Relaxed crystal structures

FeRh5Al6 (Immm), relaxed in r2SCAN:
{"group": "Immm", "cell": {"a": 4.179, "b": 5.914, "c": 12.537}, "sites": [["Fe", "2a", 0, 0, 0], ["Rh", "2d", 0.5, 0, 0.5], ["Rh", "4i", 0, 0, 0.3335], ["Rh", "4j", 0.5, 0, 0.1683], ["Al", "4h", 0, 0.2591, 0.5], ["Al", "8l", 0, 0.2451, 0.1629]]}

FeRh6Ga5 (Cmmm), relaxed in r2SCAN:
{"group": "Cmmm", "cell": {"a": 4.239, "b": 12.746, "c": 5.985}, "sites": [["Fe", "2a", 0, 0, 0], ["Rh", "4l", 0, 0.5, 0.2529], ["Rh", "8n", 0, 0.1679, 0.2506], ["Ga", "2d", 0, 0, 0.5], ["Ga", "4i", 0, 0.337, 0], ["Ga", "4j", 0, 0.3334, 0.5]]}

FeRh4Ge2 (R-3m), relaxed in r2SCAN:
{"group": "R-3m", "cell": {"a": 4.143, "c": 20.378}, "sites": [["Fe", "3a", 0, 0, 0], ["Rh", "6c", 0, 0, 0.1241], ["Rh", "6c", 0, 0, 0.3739], ["Ge", "6c", 0, 0, 0.2451]]}

FeRh4Ge2 (I4/mmm), relaxed in r2SCAN:
{"group": "I4/mmm", "cell": {"a": 2.947, "c": 22.198}, "sites": [["Fe", "2a", 0, 0, 0], ["Rh", "4e", 0, 0, 0.4275], ["Rh", "4e", 0, 0, 0.2962], ["Ge", "4e", 0, 0, 0.143]]}
